Relaxed structures: In0.3125Ga0.6875Sb/In0.5625Ga0.4375Sb on In0.5625Ga0.4375Sb(001)

Each layer is strained to the substrate's lattice, and an alloy is one quasirandom cell.

Bulk In0.3125Ga0.6875Sb, strained in its (001) plane (11 Ga, 5 In and 16 Sb atoms), relaxed in r2SCAN+rVV10:
32
Lattice="8.9718 0 0 0 8.9718 0 0 0 12.2863" pbc="T T T"
In 0.006 4.523 0.768
Ga 4.484 4.525 0.767
In 0.008 8.933 0.767
In 4.481 8.941 0.766
Sb 6.641 4.592 2.324
Sb 2.332 4.487 2.382
Sb 6.73 8.866 2.41
Sb 2.246 0.005 2.468
Ga 2.264 2.264 3.921
In 6.717 2.264 3.909
Ga 2.261 6.713 3.911
Ga 6.712 6.707 3.914
Sb 4.499 6.728 5.403
Sb 8.959 6.711 5.377
Sb 4.404 2.244 5.5
Sb 0.089 2.255 5.474
Ga -0.001 4.514 6.907
Ga 4.485 4.516 6.911
Ga 4.484 8.941 6.914
Ga 8.971 8.939 6.911
Sb 2.243 4.58 8.347
Sb 6.711 0.002 8.421
Sb 6.727 4.485 8.395
Sb 2.255 8.872 8.373
In 2.26 2.256 9.921
Ga 6.705 2.262 9.912
Ga 2.262 6.709 9.902
Ga 6.709 6.712 9.9
Sb 0.012 6.726 11.327
Sb 8.874 2.242 11.439
Sb 4.472 6.644 11.415
Sb 4.575 2.336 11.524

A superlattice of the two layers (26 Ga, 22 In and 48 Sb atoms), relaxed in r2SCAN:
96
Lattice="8.9718 0 0 0 8.9718 0 0 0 37.4576" pbc="T T T"
In 0.019 8.931 0.74
In 0.015 4.522 0.792
Ga 4.475 4.525 0.798
In 4.472 8.942 0.79
Sb 6.643 4.591 2.334
Sb 2.33 4.488 2.409
Sb 6.744 8.864 2.399
Sb 2.234 0.005 2.476
Ga 2.263 2.261 3.932
In 6.724 2.257 3.904
Ga 2.261 6.717 3.921
Ga 6.716 6.711 3.915
Sb 4.502 6.732 5.403
Sb 8.96 6.714 5.38
Sb 4.411 2.239 5.496
Sb 0.087 2.252 5.476
Ga 0.001 4.514 6.9
Ga 4.488 4.515 6.905
Ga 0.001 8.939 6.908
Ga 4.487 8.942 6.914
Sb 2.243 4.577 8.339
Sb 6.716 0.001 8.413
Sb 6.732 4.485 8.386
Sb 2.255 8.873 8.365
In 2.257 2.253 9.911
Ga 6.711 2.26 9.897
Ga 2.261 6.709 9.887
Ga 6.715 6.713 9.886
Sb 0.015 6.733 11.319
Sb 8.874 2.233 11.432
Sb 4.475 6.644 11.388
Sb 4.579 2.334 11.496
In 0.008 4.522 13.031
Ga 4.489 4.524 13.015
In 4.486 8.94 13.018
In 0.01 8.93 13.062
Sb 2.342 4.486 14.623
Sb 6.637 4.589 14.572
Sb 2.276 0.006 14.739
Sb 6.709 8.867 14.689
Ga 2.294 2.278 16.176
In 6.697 2.275 16.175
Ga 2.288 6.699 16.159
Ga 6.69 6.692 16.172
Sb 8.967 6.711 17.564
Sb 0.103 2.249 17.672
Sb 4.497 6.649 17.699
Sb 4.401 2.329 17.803
Ga 4.487 4.522 19.302
In 8.971 4.518 19.291
In 4.487 8.941 19.347
In 8.968 8.93 19.299
Sb 2.33 4.584 20.843
Sb 6.644 4.49 20.874
Sb 6.738 0.008 21.023
Sb 2.23 8.865 20.992
Ga 6.708 2.302 22.433
Ga 6.712 6.683 22.422
In 2.248 2.29 22.467
Ga 2.257 6.669 22.46
Sb 4.495 6.643 23.923
Sb 8.959 6.627 23.898
Sb 4.592 2.335 24.025
Sb 8.854 2.345 24.002
Ga 4.523 4.523 25.525
Ga 8.929 4.522 25.517
In 4.525 8.941 25.538
In 8.922 8.938 25.533
Sb 2.238 4.494 26.939
Sb 2.247 0.009 27.139
Sb 6.728 4.585 27.058
Sb 6.713 8.869 27.261
In 2.263 2.315 28.719
In 6.713 2.301 28.724
In 2.258 6.672 28.716
Ga 6.708 6.664 28.719
Sb 8.864 6.709 30.248
Sb 4.588 6.616 30.319
Sb 0.001 2.248 30.363
Sb 4.49 2.358 30.431
In 4.525 8.939 31.925
Ga 4.53 4.523 31.963
In 8.934 4.518 31.973
In 8.923 8.926 31.975
Sb 2.341 4.586 33.463
Sb 6.637 4.489 33.599
Sb 2.265 8.864 33.565
Sb 6.694 0.005 33.701
In 2.277 2.275 35.072
Ga 6.679 2.283 35.131
Ga 2.285 6.687 35.067
Ga 6.686 6.698 35.12
Sb 0.025 6.702 36.491
Sb 8.888 2.262 36.601
Sb 4.459 6.641 36.629
Sb 4.555 2.339 36.733
